Relaxed crystal structures

ZrTi2S6 (P-31m), relaxed in r2SCAN:
{"group": "P-31m", "cell": {"a": 6.097, "c": 6.009}, "sites": [["Zr", "1a", 0, 0, 0], ["Ti", "2c", "1/3", "2/3", 0], ["S", "6k", 0.3476, 0, 0.2348]]}

ZrTiS4 (P2/m), relaxed in r2SCAN:
{"group": "P2/m", "cell": {"a": 6.176, "b": 3.564, "c": 6.018, "beta": 90.09}, "sites": [["Ti", "1a", 0, 0, 0], ["Zr", "1e", 0.5, 0.5, 0], ["S", "2m", 0.3201, 0, 0.2392], ["S", "2n", 0.8466, 0.5, 0.2319]]}

HfTi2S6 (C2/m), relaxed in r2SCAN:
{"group": "C2/m", "cell": {"a": 18.2, "b": 3.508, "c": 6.02, "beta": 90.11}, "sites": [["Hf", "2a", 0, 0, 0], ["Ti", "4i", 0.331, 0, -0.0046], ["S", "4i", 0.1157, 0, 0.2357], ["S", "4i", 0.4398, 0, 0.2387], ["S", "4i", 0.7782, 0, 0.2285]]}

ZrTi2S6 (C2/m), relaxed in r2SCAN:
{"group": "C2/m", "cell": {"a": 18.283, "b": 3.522, "c": 6.006, "beta": 90.12}, "sites": [["Zr", "2a", 0, 0, 0], ["Ti", "4i", 0.3306, 0, -0.0051], ["S", "4i", 0.1168, 0, 0.2366], ["S", "4i", 0.4386, 0, 0.2401], ["S", "4i", 0.7782, 0, 0.2284]]}

HfTi2S6 (P21/m), relaxed in r2SCAN:
{"group": "P2_1/m", "cell": {"a": 18.182, "b": 3.508, "c": 6.026, "beta": 90.09}, "sites": [["Hf", "2e", 0.0875, 0.25, 0.0001], ["Ti", "2e", 0.2567, 0.75, 0.0031], ["Ti", "2e", 0.4188, 0.25, -0.002], ["S", "2e", 0.2032, 0.25, 0.2342], ["S", "2e", 0.3654, 0.75, 0.23], ["S", "2e", 0.5275, 0.25, 0.231], ["S", "2e", 0.6903, 0.75, 0.2291], ["S", "2e", 0.8525, 0.25, 0.2384], ["S", "2e", 0.0282, 0.75, 0.2424]]}

HfTi2S6 (R-3), relaxed in r2SCAN:
{"group": "R-3", "cell": {"a": 6.07, "c": 18.045}, "sites": [["Hf", "3a", 0, 0, 0], ["Ti", "6c", 0, 0, 0.3335], ["S", "18f", 0.3448, 0.0002, 0.0782]]}
